Relaxed structures from a DFT study of Mn on Co's site at the prismatic ⟨a⟩ edge dislocation in Co (P63/mmc)

They can include metastable forms and reference structures, such as a clean host or a free molecule. Learned potentials proposed many of the starting structures, and made any amorphous part.

The defect in the dipole's cell (Co647Mn, net moment 1066.2 μB), relaxed in RPBE with the first 418 atoms held:
648
Lattice="34.2018 0 0 1.196 26.1624 0 0 0 8.156" pbc="T T T"
Co 30.947 1.248 0.001
Co 15.282 1.448 0.001
Co 33.582 1.363 0.001
Co 2.027 1.491 0.001
Co 4.681 1.609 0.001
Co 12.645 1.569 0.001
Co 7.336 1.68 0.001
Co 10.004 1.654 0.001
Co 29.584 3.343 0.001
Co 19.279 3.416 0.001
Co 32.184 3.433 0.001
Co 0.604 3.548 0.001
Co 16.681 3.523 0.001
Co 14.055 3.643 0.001
Co 3.256 3.677 0.001
Co 5.948 3.788 0.001
Co 8.689 3.794 0.001
Co 11.393 3.764 0.001
Co 20.625 5.539 0.001
Co 23.17 5.476 0.001
Co 25.712 5.454 0
Co 28.258 5.478 0
Co 30.814 5.542 0
Co 18.069 5.632 0.001
Co 33.387 5.639 0
Co 15.489 5.74 0.001
Co 1.791 5.756 0
Co 4.462 5.893 0
Co 12.86 5.859 0.001
Co 7.307 5.96 0.001
Co 10.089 5.976 0.001
Co 24.451 7.643 0
Co 26.961 7.641 0
Co 21.945 7.691 0.001
Co 29.471 7.686 0
Co 19.448 7.778 0.001
Co 31.973 7.774 0
Co 16.964 7.889 0.001
Co 34.456 7.896 0.001
Co 14.511 8.026 0.001
Co 2.693 8.055 0.001
Co 12.108 8.194 0.001
Co 5.075 8.252 0.001
Co 7.418 8.374 0.002
Co 9.756 8.363 0.001
Co 25.699 9.824 0
Co 28.177 9.848 0
Co 20.755 9.941 0.001
Co 23.222 9.857 0
Co 30.647 9.928 0
Co 33.101 10.05 0.001
Co 18.301 10.056 0.001
Co 1.332 10.203 0.001
Co 15.864 10.191 0.001
Co 13.442 10.341 0.001
Co 3.75 10.373 0.001
Co 6.172 10.517 0.001
Co 11.025 10.488 0.001
Co 8.597 10.565 0.001
Co 31.811 12.207 0.001
Co 17.148 12.363 0.001
Co 34.24 12.359 0.001
Co 2.466 12.515 0.001
Co 14.72 12.501 0.001
Co 4.905 12.645 0.001
Co 12.286 12.629 0.001
Co 7.365 12.718 0.001
Co 9.833 12.71 0.001
Co 32.974 14.515 0.001
Co 1.202 14.665 0.001
Co 3.648 14.791 0.001
Co 13.531 14.785 0.001
Co 6.114 14.875 0.001
Co 8.594 14.902 0.001
Co 11.071 14.87 0.001
Co 34.119 16.813 0.001
Co 2.369 16.935 0.001
Co 4.845 17.024 0.001
Co 12.322 17.026 0.001
Co 7.337 17.072 0.001
Co 9.833 17.072 0.001
Co 1.031 19.062 0.001
Co 3.535 19.158 0.001
Co 6.054 19.223 0.001
Co 8.577 19.248 0.001
Co 11.097 19.229 0.001
Co 13.61 19.169 0.001
Co 2.163 21.256 0.001
Co 4.732 21.344 0.001
Co 7.291 21.399 0.001
Co 9.845 21.406 0.001
Co 12.396 21.365 0.001
Co 34.966 23.315 0.001
Co 3.377 23.429 0.001
Co 5.975 23.517 0.001
Co 11.141 23.542 0.001
Co 13.726 23.47 0.001
Co 8.561 23.56 0.001
Co 33.546 25.354 0.001
Co 1.986 25.481 0.001
Co 15.089 25.548 0.001
Co 4.62 25.599 0.001
Co 12.473 25.646 0.001
Co 7.243 25.683 0.001
Co 9.857 25.705 0.001
Co 32.291 0.679 2.04
Co 0.731 0.806 2.04
Co 3.376 0.924 2.04
Co 13.939 0.867 2.04
Co 6.025 1.021 2.04
Co 8.662 1.047 2.04
Co 11.309 0.97 2.04
Co 28.304 2.644 2.04
Co 30.901 2.732 2.04
Co 17.96 2.802 2.04
Co 33.513 2.845 2.04
Co 15.352 2.922 2.04
Co 1.942 2.969 2.04
Co 12.724 3.042 2.04
Co 4.597 3.087 2.04
Co 10.064 3.137 2.04
Co 7.308 3.195 2.04
Co 21.884 4.802 2.04
Co 24.435 4.759 2.039
Co 26.988 4.764 2.04
Co 29.547 4.817 2.04
Co 19.329 4.884 2.04
Co 32.116 4.905 2.04
Co 0.498 5.011 2.04
Co 16.766 4.986 2.04
Co 3.113 5.12 2.04
Co 14.178 5.092 2.04
Co 5.794 5.2 2.04
Co 8.76 5.176 2.04
Co 11.54 5.184 2.04
Co 23.183 6.936 2.039
Co 25.704 6.915 2.039
Co 28.227 6.94 2.039
Co 20.671 6.998 2.04
Co 30.746 7.003 2.039
Co 18.172 7.089 2.04
Co 33.251 7.098 2.04
Co 1.523 7.213 2.04
Co 15.695 7.195 2.04
Co 3.937 7.349 2.04
Co 13.263 7.314 2.04
Co 10.896 7.438 2.04
Co 6.281 7.463 2.041
Co 8.582 7.479 2.041
Co 21.96 9.141 2.04
Co 24.448 9.093 2.039
Co 26.944 9.091 2.039
Co 29.437 9.137 2.039
Co 19.489 9.227 2.04
Co 31.914 9.225 2.04
Co 17.037 9.339 2.04
Co 34.367 9.346 2.04
Co 2.593 9.495 2.04
Co 14.605 9.47 2.04
Co 12.192 9.616 2.04
Co 5.001 9.655 2.04
Co 9.791 9.741 2.04
Co 7.399 9.761 2.041
Co 30.635 11.369 2.039
Co 18.31 11.501 2.04
Co 33.081 11.494 2.04
Co 1.31 11.644 2.04
Co 15.879 11.634 2.04
Co 3.734 11.798 2.04
Co 13.454 11.774 2.04
Co 6.161 11.919 2.04
Co 11.028 11.897 2.04
Co 8.596 11.958 2.04
Co 31.818 13.644 2.04
Co 34.246 13.8 2.04
Co 14.705 13.942 2.04
Co 2.472 13.952 2.04
Co 4.911 14.076 2.04
Co 7.362 14.142 2.04
Co 9.819 14.136 2.04
Co 12.267 14.062 2.04
Co 1.183 16.109 2.04
Co 3.635 16.233 2.04
Co 13.528 16.227 2.04
Co 6.105 16.314 2.04
Co 8.584 16.34 2.04
Co 11.061 16.309 2.04
Co 2.308 18.386 2.04
Co 4.811 18.475 2.04
Co 7.321 18.523 2.04
Co 9.83 18.522 2.04
Co 12.336 18.475 2.04
Co 35.093 20.521 2.04
Co 3.465 20.619 2.04
Co 13.654 20.628 2.04
Co 6.022 20.685 2.04
Co 8.568 20.71 2.04
Co 11.11 20.689 2.04
Co 2.094 22.727 2.04
Co 4.695 22.818 2.04
Co 12.416 22.836 2.04
Co 7.276 22.873 2.04
Co 9.846 22.879 2.04
Co 34.897 24.797 2.04
Co 3.33 24.912 2.04
Co 5.953 25.005 2.04
Co 8.555 25.049 2.04
Co 11.148 25.03 2.04
Co 13.756 24.95 2.04
Co 30.947 1.248 4.079
Co 15.282 1.448 4.079
Co 33.582 1.363 4.079
Co 2.027 1.491 4.079
Co 4.681 1.609 4.079
Co 12.645 1.569 4.079
Co 7.336 1.68 4.079
Co 10.004 1.654 4.079
Co 29.584 3.343 4.079
Co 19.279 3.416 4.079
Co 32.184 3.433 4.079
Co 0.604 3.548 4.078
Co 16.681 3.523 4.079
Co 14.055 3.643 4.079
Co 3.256 3.677 4.079
Co 5.948 3.788 4.079
Co 8.689 3.794 4.079
Co 11.393 3.764 4.079
Co 20.625 5.539 4.079
Co 23.17 5.476 4.079
Co 25.712 5.454 4.078
Co 28.258 5.478 4.078
Co 30.814 5.542 4.078
Co 18.069 5.632 4.079
Co 33.387 5.639 4.078
Co 15.489 5.74 4.079
Co 1.791 5.756 4.078
Co 4.462 5.893 4.078
Co 12.86 5.859 4.079
Co 7.307 5.96 4.079
Co 10.089 5.976 4.079
Co 24.451 7.643 4.078
Co 26.961 7.641 4.078
Co 21.945 7.691 4.079
Co 29.471 7.686 4.078
Co 19.448 7.778 4.079
Co 31.973 7.774 4.078
Co 16.964 7.889 4.079
Co 34.456 7.897 4.079
Co 14.511 8.026 4.079
Co 2.693 8.055 4.079
Co 12.108 8.194 4.079
Co 5.075 8.252 4.079
Co 7.418 8.374 4.08
Co 9.756 8.363 4.079
Co 25.699 9.824 4.078
Co 28.177 9.848 4.078
Co 20.755 9.941 4.079
Co 23.222 9.857 4.078
Co 30.647 9.928 4.078
Co 33.101 10.05 4.079
Co 18.301 10.056 4.079
Co 1.332 10.203 4.079
Co 15.864 10.191 4.079
Co 13.442 10.341 4.079
Co 3.75 10.373 4.079
Co 6.172 10.517 4.079
Co 11.025 10.488 4.079
Co 8.597 10.565 4.079
Co 31.811 12.207 4.079
Co 17.148 12.363 4.079
Co 34.24 12.359 4.079
Co 2.466 12.515 4.079
Co 14.72 12.501 4.079
Co 4.905 12.645 4.079
Co 12.286 12.629 4.079
Co 7.365 12.718 4.079
Co 9.833 12.71 4.079
Co 32.974 14.515 4.079
Co 1.202 14.665 4.079
Co 3.648 14.791 4.079
Co 13.531 14.785 4.079
Co 6.114 14.875 4.079
Co 8.594 14.902 4.079
Co 11.071 14.87 4.079
Co 34.119 16.813 4.079
Co 2.369 16.935 4.079
Co 4.845 17.024 4.079
Co 12.322 17.026 4.079
Co 7.337 17.072 4.079
Co 9.833 17.072 4.079
Co 1.031 19.062 4.079
Co 3.535 19.158 4.079
Co 6.054 19.223 4.079
Co 8.577 19.248 4.079
Co 11.097 19.229 4.079
Co 13.61 19.169 4.079
Co 2.163 21.256 4.079
Co 4.732 21.344 4.079
Co 7.291 21.399 4.079
Co 9.845 21.406 4.079
Co 12.396 21.365 4.079
Co 34.966 23.315 4.079
Co 3.377 23.429 4.079
Co 5.975 23.517 4.079
Co 11.141 23.542 4.079
Co 13.726 23.47 4.079
Co 8.561 23.56 4.079
Co 33.546 25.354 4.079
Co 1.986 25.481 4.079
Co 15.089 25.548 4.079
Co 4.62 25.599 4.079
Co 12.473 25.646 4.079
Co 7.243 25.683 4.079
Co 9.857 25.705 4.079
Co 32.291 0.679 6.118
Co 0.731 0.806 6.118
Co 3.376 0.924 6.118
Co 13.939 0.867 6.118
Co 6.025 1.021 6.118
Co 8.662 1.047 6.118
Co 11.309 0.97 6.118
Co 28.304 2.644 6.118
Co 30.901 2.732 6.118
Co 17.96 2.802 6.118
Co 33.513 2.845 6.118
Co 15.352 2.922 6.118
Co 1.942 2.969 6.118
Co 12.724 3.042 6.118
Co 4.597 3.087 6.118
Co 10.064 3.137 6.118
Co 7.308 3.195 6.118
Co 21.884 4.802 6.118
Co 24.435 4.759 6.117
Co 26.988 4.764 6.118
Co 29.547 4.817 6.118
Co 19.329 4.884 6.118
Co 32.116 4.905 6.118
Co 0.498 5.011 6.118
Co 16.766 4.986 6.118
Co 3.113 5.12 6.118
Co 14.178 5.092 6.118
Co 5.794 5.2 6.118
Co 8.76 5.176 6.118
Co 11.54 5.184 6.118
Co 23.183 6.936 6.117
Co 25.704 6.915 6.117
Co 28.227 6.94 6.117
Co 20.671 6.998 6.118
Co 30.746 7.003 6.117
Co 18.172 7.089 6.118
Co 33.251 7.098 6.118
Co 1.523 7.213 6.118
Co 15.695 7.195 6.118
Co 3.937 7.349 6.118
Co 13.263 7.314 6.118
Co 10.896 7.438 6.118
Co 6.281 7.463 6.119
Co 8.582 7.479 6.119
Co 21.96 9.141 6.118
Co 24.448 9.093 6.117
Co 26.944 9.091 6.117
Co 29.437 9.137 6.117
Co 19.489 9.227 6.118
Co 31.914 9.225 6.118
Co 17.037 9.339 6.118
Co 34.367 9.346 6.118
Co 2.593 9.495 6.118
Co 14.605 9.47 6.118
Co 12.192 9.616 6.118
Co 5.001 9.655 6.118
Co 9.791 9.741 6.118
Co 7.399 9.761 6.119
Co 30.635 11.369 6.117
Co 18.31 11.501 6.118
Co 33.081 11.494 6.118
Co 1.31 11.644 6.118
Co 15.879 11.634 6.118
Co 3.734 11.798 6.118
Co 13.454 11.774 6.118
Co 6.161 11.919 6.118
Co 11.028 11.897 6.118
Co 8.596 11.958 6.118
Co 31.818 13.644 6.118
Co 34.246 13.8 6.118
Co 14.705 13.942 6.118
Co 2.472 13.952 6.118
Co 4.911 14.076 6.118
Co 7.362 14.142 6.118
Co 9.819 14.136 6.118
Co 12.267 14.062 6.118
Co 1.183 16.109 6.118
Co 3.635 16.233 6.118
Co 13.528 16.227 6.118
Co 6.105 16.314 6.118
Co 8.584 16.34 6.118
Co 11.061 16.309 6.118
Co 2.308 18.386 6.118
Co 4.811 18.475 6.118
Co 7.321 18.523 6.118
Co 9.83 18.522 6.118
Co 12.336 18.475 6.118
Co 35.093 20.521 6.118
Co 3.465 20.619 6.118
Co 13.654 20.628 6.118
Co 6.022 20.685 6.118
Co 8.568 20.71 6.118
Co 11.11 20.689 6.118
Co 2.094 22.727 6.118
Co 4.695 22.818 6.118
Co 12.416 22.836 6.118
Co 7.276 22.873 6.118
Co 9.846 22.879 6.118
Co 34.897 24.797 6.118
Co 3.33 24.912 6.118
Co 5.953 25.005 6.118
Co 8.555 25.049 6.118
Co 11.148 25.03 6.118
Co 13.756 24.95 6.118
Co 23.132 1.126 0
Co 25.721 1.113 0
Co 20.536 1.202 0
Co 28.336 1.171 0.002
Co 17.914 1.322 0.002
Co 21.863 3.327 0.001
Co 24.43 3.284 0.001
Co 27 3.291 0.001
Co 24.465 12.026 0
Co 26.922 12.021 0
Co 22.015 12.098 0.001
Co 29.372 12.089 0
Co 19.577 12.222 0.001
Co 25.687 14.203 0
Co 23.251 14.257 0.001
Co 28.12 14.25 0
Co 20.824 14.385 0
Co 30.549 14.367 0
Co 18.401 14.531 0.001
Co 15.971 14.667 0.001
Co 24.48 16.403 0.003
Co 22.079 16.537 0.002
Co 29.275 16.517 0
Co 19.668 16.692 0.001
Co 31.686 16.666 0.001
Co 17.24 16.828 0.001
Co 14.791 16.941 0.001
Co 23.352 18.703 0.01
Co 25.656 18.673 0.012
Co 27.972 18.705 0.004
Co 20.995 18.837 -0.001
Co 30.33 18.816 0
Co 32.754 18.943 0.001
Co 18.573 18.973 0
Co 16.102 19.082 0.001
Co 22.695 20.965 0.022
Co 25.833 20.989 0.017
Co 28.542 20.971 0.002
Co 31.187 21.042 0.001
Co 20.091 21.069 0
Co 33.787 21.148 0.001
Co 17.508 21.185 0.001
Co 14.948 21.287 0.001
Co 27.058 23.035 0.004
Co 21.559 23.118 0.004
Co 29.714 23.095 0.002
Co 18.926 23.246 0.002
Co 32.346 23.196 0.001
Co 16.318 23.369 0.001
Co 25.621 25.102 0.003
Co 23.002 25.155 0.002
Co 28.288 25.175 0
Co 30.917 25.249 0.001
Co 20.35 25.294 0
Co 17.715 25.425 0.001
Co 21.816 0.499 2.04
Co 24.422 0.45 2.04
Co 27.043 0.491 2.04
Co 19.196 0.613 2.04
Co 29.664 0.568 2.04
Co 16.569 0.744 2.04
Co 23.136 2.617 2.04
Co 25.715 2.603 2.04
Co 20.555 2.688 2.04
Co 23.212 11.294 2.039
Co 25.69 11.262 2.039
Co 28.17 11.289 2.039
Co 20.75 11.379 2.04
Co 26.916 13.447 2.039
Co 21.991 13.531 2.039
Co 24.447 13.45 2.039
Co 29.375 13.521 2.039
Co 19.557 13.661 2.04
Co 17.131 13.804 2.04
Co 25.67 15.596 2.039
Co 23.242 15.666 2.039
Co 28.1 15.653 2.039
Co 20.825 15.816 2.04
Co 30.523 15.793 2.04
Co 18.407 15.974 2.04
Co 32.946 15.958 2.04
Co 15.976 16.112 2.04
Co 24.491 17.803 2.039
Co 26.836 17.781 2.04
Co 29.184 17.924 2.04
Co 22.139 17.953 2.039
Co 19.748 18.136 2.04
Co 31.576 18.106 2.04
Co 17.306 18.278 2.04
Co 34.023 18.262 2.04
Co 14.829 18.391 2.04
Co 24.289 20.228 2.039
Co 27.074 20.167 2.04
Co 21.405 20.291 2.04
Co 29.853 20.269 2.04
Co 18.783 20.427 2.04
Co 32.5 20.399 2.04
Co 16.207 20.538 2.04
Co 22.9 22.389 2.039
Co 25.665 22.373 2.039
Co 28.373 22.378 2.04
Co 20.223 22.52 2.04
Co 31.038 22.484 2.04
Co 17.597 22.646 2.04
Co 33.679 22.611 2.04
Co 14.999 22.754 2.04
Co 24.296 24.473 2.04
Co 26.974 24.503 2.04
Co 21.642 24.588 2.04
Co 29.616 24.563 2.04
Co 19 24.72 2.04
Co 32.257 24.671 2.04
Co 16.372 24.845 2.04
Co 23.132 1.126 4.079
Co 25.721 1.113 4.079
Co 20.536 1.202 4.079
Co 28.336 1.17 4.078
Co 17.914 1.322 4.078
Co 21.863 3.327 4.079
Co 24.43 3.284 4.078
Co 27 3.291 4.079
Co 24.465 12.026 4.078
Co 26.922 12.021 4.078
Co 22.015 12.098 4.078
Co 29.372 12.089 4.078
Co 19.577 12.222 4.079
Co 25.687 14.203 4.078
Co 23.251 14.257 4.078
Co 28.12 14.25 4.079
Co 20.824 14.385 4.079
Co 30.549 14.367 4.079
Co 18.4 14.531 4.079
Co 15.971 14.667 4.079
Co 24.48 16.404 4.076
Co 26.873 16.412 4.08
Co 22.079 16.537 4.078
Co 29.275 16.517 4.079
Co 19.668 16.692 4.078
Co 31.686 16.666 4.079
Co 17.239 16.828 4.079
Co 14.791 16.941 4.079
Co 23.351 18.702 4.069
Co 25.655 18.673 4.067
Co 27.972 18.706 4.075
Co 20.995 18.836 4.08
Co 30.33 18.816 4.08
Co 32.754 18.943 4.079
Co 18.573 18.973 4.079
Co 16.102 19.082 4.079
Co 22.695 20.964 4.058
Co 25.831 20.989 4.061
Co 28.542 20.971 4.078
Co 31.187 21.042 4.08
Co 20.091 21.069 4.08
Co 33.787 21.148 4.079
Co 17.508 21.185 4.079
Co 14.948 21.287 4.079
Co 24.277 22.925 4.098
Co 27.058 23.035 4.075
Co 21.559 23.118 4.075
Co 29.714 23.095 4.078
Co 18.926 23.246 4.078
Co 32.346 23.196 4.079
Co 16.318 23.369 4.079
Co 25.621 25.102 4.077
Co 23.002 25.155 4.078
Co 28.288 25.175 4.08
Co 30.918 25.249 4.079
Co 20.35 25.294 4.079
Co 17.715 25.425 4.079
Co 21.816 0.5 6.118
Co 24.423 0.452 6.118
Co 27.046 0.497 6.118
Co 19.193 0.619 6.118
Co 29.665 0.569 6.118
Co 16.569 0.745 6.118
Co 23.136 2.618 6.118
Co 25.714 2.604 6.118
Co 20.555 2.69 6.118
Co 23.212 11.293 6.117
Co 25.69 11.262 6.117
Co 28.17 11.289 6.117
Co 20.75 11.378 6.118
Co 26.918 13.445 6.117
Co 21.99 13.529 6.117
Co 24.447 13.451 6.117
Co 29.376 13.521 6.117
Co 19.556 13.662 6.118
Co 17.131 13.804 6.118
Co 25.67 15.593 6.117
Co 23.242 15.664 6.117
Co 28.098 15.656 6.117
Co 20.826 15.818 6.118
Co 30.522 15.794 6.118
Co 18.408 15.974 6.118
Co 32.946 15.958 6.118
Co 15.976 16.111 6.118
Co 24.495 17.769 6.118
Co 26.831 17.794 6.117
Co 29.18 17.928 6.117
Co 22.144 17.952 6.117
Co 19.749 18.136 6.117
Co 31.574 18.107 6.118
Co 17.307 18.278 6.118
Co 34.023 18.262 6.118
Co 14.829 18.39 6.118
Mn 24.267 20.226 6.118
Co 27.112 20.181 6.117
Co 21.406 20.305 6.117
Co 29.855 20.271 6.118
Co 18.782 20.427 6.118
Co 32.502 20.399 6.118
Co 16.205 20.537 6.118
Co 22.853 22.415 6.118
Co 25.719 22.385 6.117
Co 28.379 22.385 6.118
Co 20.217 22.524 6.117
Co 31.04 22.485 6.118
Co 17.596 22.647 6.118
Co 33.679 22.612 6.118
Co 14.999 22.754 6.118
Co 24.299 24.481 6.117
Co 26.975 24.508 6.118
Co 21.639 24.595 6.118
Co 29.617 24.564 6.118
Co 19 24.72 6.118
Co 32.258 24.672 6.118
Co 16.372 24.845 6.118
Co 24.277 22.926 8.137
Co 26.872 16.412 8.154
